Relaxed surfaces of LuF3 (P-3c1)

Miller indices refer to the conventional cell with roughly a = 6.6 Å, c = 6.8 Å. A slab's termination, or an adsorbate's site, needn't be the most stable one. Unless it was free, the lattice is the bulk crystal's, which may come from another functional.

A (0001) slab (36 F and 12 Lu atoms), relaxed in r2SCAN:
48
Lattice="6.6577 0 0 -3.3289 5.7658 0 0 0 27.8614" pbc="T T F"
F 2.388 0.573 7.691
F 4.967 1.781 7.691
F 2.631 3.411 7.691
F 0 3.844 8.034
F 0 0 8.781
Lu 4.291 0.046 8.824
Lu 1.224 2.026 8.824
Lu 4.472 3.693 8.824
F 3.329 1.922 9.601
F -0.816 2.336 9.959
F 1.714 3.891 9.959
F -0.898 5.305 9.959
F 4.693 0.278 11.037
F 1.223 1.562 11.037
F 4.07 3.925 11.037
F 0 3.844 11.777
Lu -1.073 1.968 12.221
Lu 2.161 3.853 12.221
Lu -1.088 5.711 12.221
F 3.329 1.922 12.424
F 0 0 12.558
F 0.78 2.235 13.434
F -1.784 3.973 13.434
F 1.004 5.324 13.434
F 2.325 0.442 14.427
F 5.113 1.793 14.427
F 2.549 3.531 14.427
F 0 0 15.304
F 0 3.844 15.437
Lu 4.417 0.055 15.641
Lu 1.168 1.913 15.641
Lu 4.402 3.798 15.641
F 3.329 1.922 16.084
F -0.741 1.841 16.825
F 2.105 4.203 16.825
F -1.364 5.487 16.825
F 4.227 0.461 17.902
F 1.615 1.875 17.902
F 4.145 3.43 17.902
F 0 3.844 18.261
Lu -1.143 2.073 19.038
Lu 2.105 3.739 19.038
Lu -0.962 5.719 19.038
F 0 0 19.081
F 3.329 1.922 19.828
F 0.698 2.355 20.17
F -1.638 3.984 20.17
F 0.941 5.192 20.17

A (0001) slab with CO added as an adsorbate (1 C, 36 F, 12 Lu and 1 O atoms), relaxed in r2SCAN with the first 36 atoms held:
50
Lattice="6.6577 0 0 -3.3289 5.7658 0 0 0 27.8614" pbc="T T F"
F 2.388 0.573 6.441
F 4.967 1.781 6.441
F 2.631 3.411 6.441
F 0 3.844 6.784
F 0 0 7.531
Lu 4.291 0.046 7.574
Lu 1.224 2.026 7.574
Lu 4.472 3.693 7.574
F 3.329 1.922 8.351
F -0.816 2.336 8.709
F 1.714 3.891 8.709
F -0.898 5.305 8.709
F 4.693 0.278 9.787
F 1.223 1.562 9.787
F 4.07 3.925 9.787
F 0 3.844 10.527
Lu -1.073 1.968 10.971
Lu 2.161 3.853 10.971
Lu -1.088 5.711 10.971
F 3.329 1.922 11.174
F 0 0 11.308
F 0.78 2.235 12.184
F -1.784 3.973 12.184
F 1.004 5.324 12.184
F 2.325 0.442 13.177
F 5.113 1.793 13.177
F 2.549 3.531 13.177
F 0 0 14.054
F 0 3.844 14.187
Lu 4.417 0.055 14.391
Lu 1.168 1.913 14.391
Lu 4.402 3.798 14.391
F 3.329 1.922 14.834
F -0.741 1.841 15.575
F 2.105 4.203 15.575
F -1.364 5.487 15.575
F 4.151 3.435 16.639
F 4.234 0.455 16.667
F 1.605 1.871 16.666
F 0.005 3.852 17.023
Lu -1.133 2.067 17.766
Lu 2.115 3.745 17.771
Lu -0.959 5.716 17.838
F -3.318 5.757 17.853
F 3.351 1.948 18.559
F 0.691 2.383 18.941
F -1.639 3.91 18.92
F 0.973 5.188 18.947
C 1.868 0.428 20.379
O 1.69 0.581 21.477

A (0001) slab with CO added as an adsorbate (1 C, 36 F, 12 Lu and 1 O atoms), relaxed in r2SCAN with the first 36 atoms held:
50
Lattice="6.6577 0 0 -3.3289 5.7658 0 0 0 27.8614" pbc="T T F"
F 2.388 0.573 6.441
F 4.967 1.781 6.441
F 2.631 3.411 6.441
F 0 3.844 6.784
F 0 0 7.531
Lu 4.291 0.046 7.574
Lu 1.224 2.026 7.574
Lu 4.472 3.693 7.574
F 3.329 1.922 8.351
F -0.816 2.336 8.709
F 1.714 3.891 8.709
F -0.898 5.305 8.709
F 4.693 0.278 9.787
F 1.223 1.562 9.787
F 4.07 3.925 9.787
F 0 3.844 10.527
Lu -1.073 1.968 10.971
Lu 2.161 3.853 10.971
Lu -1.088 5.711 10.971
F 3.329 1.922 11.174
F 0 0 11.308
F 0.78 2.235 12.184
F -1.784 3.973 12.184
F 1.004 5.324 12.184
F 2.325 0.442 13.177
F 5.113 1.793 13.177
F 2.549 3.531 13.177
F 0 0 14.054
F 0 3.844 14.187
Lu 4.417 0.055 14.391
Lu 1.168 1.913 14.391
Lu 4.402 3.798 14.391
F 3.329 1.922 14.834
F -0.741 1.841 15.575
F 2.105 4.203 15.575
F -1.364 5.487 15.575
F 1.613 1.876 16.641
F 4.234 0.457 16.658
F 4.148 3.434 16.66
F -0.009 3.841 17.013
F -0.003 0.013 17.847
Lu -1.143 2.075 17.819
Lu 2.104 3.746 17.773
Lu -0.966 5.724 17.776
F 3.316 1.925 18.564
F 0.739 2.375 18.911
F -1.645 4.003 18.934
F 0.923 5.177 18.923
O 5.345 1.501 20.492
C 5.283 1.384 21.612

A (11-20) slab (72 F and 24 Lu atoms), relaxed in r2SCAN with the first 38 atoms held:
96
Lattice="6.8458 0 0 0 11.5315 0 0 0 28.5555" pbc="T T F"
Lu 5.134 0 11.968
F 2.888 0.406 12.011
F 0.535 11.126 12.011
Lu 5.134 3.766 12.104
Lu 5.134 7.766 12.104
F 0.535 4.005 12.434
F 2.888 7.526 12.434
F 6.311 1.761 12.793
F 3.958 9.771 12.793
Lu 1.711 2 13.123
Lu 1.711 9.531 13.123
F 3.958 5.36 13.216
F 6.311 6.171 13.216
Lu 1.711 5.766 13.258
F 3.958 2.166 13.495
F 6.311 9.365 13.495
F 1.711 0 14.278
F 5.134 0 14.278
F 2.176 3.844 14.278
F 5.599 3.844 14.278
F 1.247 7.688 14.278
F 4.67 7.688 14.278
F 0.535 2.166 15.06
F 2.888 9.365 15.06
F 0.535 5.36 15.34
Lu 5.134 5.766 15.297
F 2.888 6.171 15.34
Lu 5.134 2 15.432
Lu 5.134 9.531 15.432
F 2.888 1.761 15.763
F 0.535 9.771 15.763
F 3.958 4.005 16.122
F 6.311 7.526 16.122
F 6.311 0.406 16.545
Lu 1.711 3.766 16.452
Lu 1.711 7.766 16.452
F 3.958 11.126 16.545
Lu 1.711 0 16.587
F 5.238 3.879 7.554
F 5.03 7.652 7.554
F 5.134 0 7.778
F 0.491 2.331 8.434
F 2.932 9.201 8.434
F 0.456 5.246 8.597
F 2.967 6.286 8.597
Lu 5.134 5.766 8.679
Lu 5.162 2.007 8.774
Lu 5.107 9.525 8.774
F 2.927 1.508 8.852
F 0.496 10.023 8.852
F 3.693 3.97 9.364
F 6.575 7.562 9.364
Lu 1.58 3.791 9.749
Lu 1.843 7.74 9.749
Lu 1.711 0 9.958
F 6.324 0.517 10.004
F 3.944 11.015 10.004
F 6.17 3.634 10.175
F 4.099 7.897 10.175
F 4.591 1.936 10.932
F 1.313 1.951 10.92
F 1.711 5.766 10.893
F 5.134 5.766 10.922
F 2.11 9.58 10.92
F 5.678 9.595 10.932
F 2.875 3.642 11.752
F 0.548 7.89 11.752
F 6.298 3.642 16.803
F 3.97 7.89 16.803
F 1.168 1.936 17.623
F 4.736 1.951 17.635
F 1.711 5.766 17.634
F 2.255 9.595 17.623
F 5.533 9.58 17.635
F 5.134 5.766 17.663
F 2.747 3.634 18.381
F 0.676 7.897 18.381
Lu 5.134 0 18.597
F 2.902 0.517 18.551
F 0.521 11.015 18.551
Lu 5.003 3.791 18.806
Lu 5.266 7.74 18.806
F 0.271 3.97 19.192
F 3.152 7.562 19.192
F 6.35 1.508 19.703
F 3.918 10.023 19.703
Lu 1.739 2.007 19.781
Lu 1.684 9.525 19.781
Lu 1.711 5.766 19.876
F 3.879 5.246 19.958
F 6.39 6.286 19.958
F 3.914 2.331 20.122
F 6.355 9.201 20.122
F 1.711 0 20.778
F 1.816 3.879 21.001
F 1.607 7.652 21.001

A (01-12) slab (72 F and 24 Lu atoms), relaxed in r2SCAN with the first 34 atoms held:
96
Lattice="6.6577 0 0 0 13.4105 0 0 0 26.3217" pbc="T T F"
F 0 5.5 11.14
F 3.329 12.205 11.14
F 0 0.922 11.321
F 3.329 7.627 11.321
Lu 2.174 0.617 11.681
Lu 1.155 7.322 11.681
F 1.062 3.286 11.898
F 2.547 5.346 11.876
F 2.267 9.991 11.898
F 0.782 12.052 11.876
F 4.814 4.451 12.589
F 5.173 11.157 12.589
F 3.329 2.337 12.702
Lu 5.638 2.337 12.702
F 0 9.042 12.702
Lu 4.348 9.042 12.702
F 4.814 0.223 12.815
F 5.173 6.928 12.815
F 1.062 1.388 13.507
F 0.782 6.033 13.528
F 2.267 8.093 13.507
F 2.547 12.738 13.528
Lu 2.174 4.057 13.723
Lu 1.155 10.762 13.723
F 0 3.752 14.083
F 3.329 10.458 14.083
F 3.329 5.879 14.265
F 0 12.585 14.265
Lu 5.503 5.575 14.625
Lu 4.484 12.28 14.625
F 5.596 1.539 14.841
F 4.111 3.599 14.82
F 4.391 8.244 14.841
F 5.875 10.304 14.82
F 3.608 1.931 7.211
F 6.378 8.636 7.211
F 6.355 1.382 7.284
F 3.631 8.088 7.284
F 1.531 3.461 7.375
F 1.797 10.166 7.375
F 0.958 6.108 7.47
F 2.371 12.813 7.47
Lu 1.7 1.37 7.957
Lu 1.629 8.075 7.957
Lu 4.998 2.274 8.736
F 5.594 4.435 8.726
Lu 4.989 8.98 8.736
F 4.393 11.14 8.726
Lu 1.06 4.658 9.05
Lu 2.269 11.364 9.05
F 5.08 0.252 9.382
F 0.511 2.522 9.407
F 3.152 4.246 9.429
F 4.907 6.957 9.382
F 2.818 9.227 9.407
F 0.177 10.951 9.429
F 2.002 6.548 9.65
F 1.327 13.253 9.65
F 2.996 1.619 9.805
F 0.333 8.324 9.805
F 5 3.019 10.736
F 4.987 9.725 10.736
Lu 4.39 5.455 10.768
Lu 5.596 12.16 10.768
F 1.717 2.811 15.538
F 1.612 9.516 15.538
Lu 0.897 0.743 15.621
Lu 2.432 7.448 15.621
F 3.264 0.508 15.662
F 0.065 7.214 15.662
F 1.835 5.427 16.216
F 1.494 12.132 16.216
F 6.14 4.604 16.634
F 4.337 6.383 16.565
F 3.846 11.309 16.634
F 5.649 13.088 16.565
F 3.659 3.648 17.066
F 6.328 10.353 17.066
F 6.57 2.033 17.195
F 3.417 8.738 17.195
Lu 4.412 1.584 17.253
Lu 5.575 8.289 17.253
Lu 1.484 3.768 17.582
Lu 1.844 10.473 17.582
F 2.28 1.684 17.783
F 1.049 8.389 17.783
Lu 4.838 4.838 18.427
Lu 5.149 11.543 18.427
F 4.475 0.112 18.777
F 5.511 6.817 18.777
F 2.765 4.974 18.923
F 0.564 11.68 18.923
F 4.732 2.781 19.037
F 5.255 9.486 19.037
F 0.152 4.336 19.116
F 3.177 11.042 19.116

A (10-11) slab (54 F and 18 Lu atoms), relaxed in r2SCAN with the first 30 atoms held:
72
Lattice="6.6577 0 0 3.3289 8.9504 0 0 0 28.877" pbc="T T F"
F 7.44 4.25 12.03
F 6.658 1.806 12.165
F 4.391 7.184 12.199
F 3.329 4.952 12.302
F 8.925 8.525 12.268
F 2.547 2.508 12.437
Lu 5.503 5.257 12.661
F 8.143 6.311 13.235
Lu 1.019 0.213 13.336
F 3.329 0.213 13.336
F 4.814 3.065 13.437
Lu 2.174 4.119 14.011
F 5.875 6.868 14.235
F 5.596 0.851 14.404
F 6.658 4.425 14.37
F 1.062 2.192 14.473
F 3.329 7.57 14.507
F 4.111 5.126 14.642
Lu 7.812 7.875 14.866
F 5.173 8.929 15.44
F 3.329 2.831 15.541
Lu 5.638 2.831 15.541
F 8.502 5.683 15.642
Lu 4.484 6.737 16.216
F 4.111 0.536 16.44
F 7.72 3.469 16.609
F 6.658 7.043 16.575
F 6.658 1.237 16.712
F 5.596 4.811 16.678
F 9.204 7.744 16.847
F 3.863 8.122 7.521
F 6.869 8.754 7.628
F 5.012 2.188 7.682
Lu 5.518 0.071 8.421
F 5.217 5.938 8.633
F 1.347 1.116 8.852
Lu 4.798 3.87 8.993
F 8.023 6.998 9.016
F 6.945 3.837 9.126
Lu 5.549 8.024 9.147
F 2.987 4.959 9.767
F 5.816 1.64 9.974
F 3.359 2.447 10.006
F 3.448 7.922 9.968
F 7.374 8.939 10.229
Lu 1.23 2.512 10.509
F 5.183 3.793 11.063
F 6.568 6.479 11.078
Lu 8.809 6.53 11.068
F 1.849 0.455 11.221
Lu 4.466 1.482 11.848
Lu 2.191 1.562 17.029
F 4.809 2.589 17.656
F 3.418 5.516 17.799
Lu 7.836 5.464 17.809
F 4.803 8.201 17.814
Lu 5.428 0.531 18.368
F 2.613 3.055 18.648
F 3.299 0.596 18.871
F 0.842 1.404 18.903
F 6.538 4.072 18.909
F 7 7.035 19.11
Lu 4.437 3.97 19.73
F 3.042 8.157 19.751
F 1.964 4.996 19.861
Lu 5.189 8.124 19.884
F 5.311 1.928 20.025
F 4.77 6.056 20.244
Lu 1.14 2.973 20.456
F 1.646 0.855 21.195
F 3.117 3.24 21.249
F 6.124 3.872 21.356
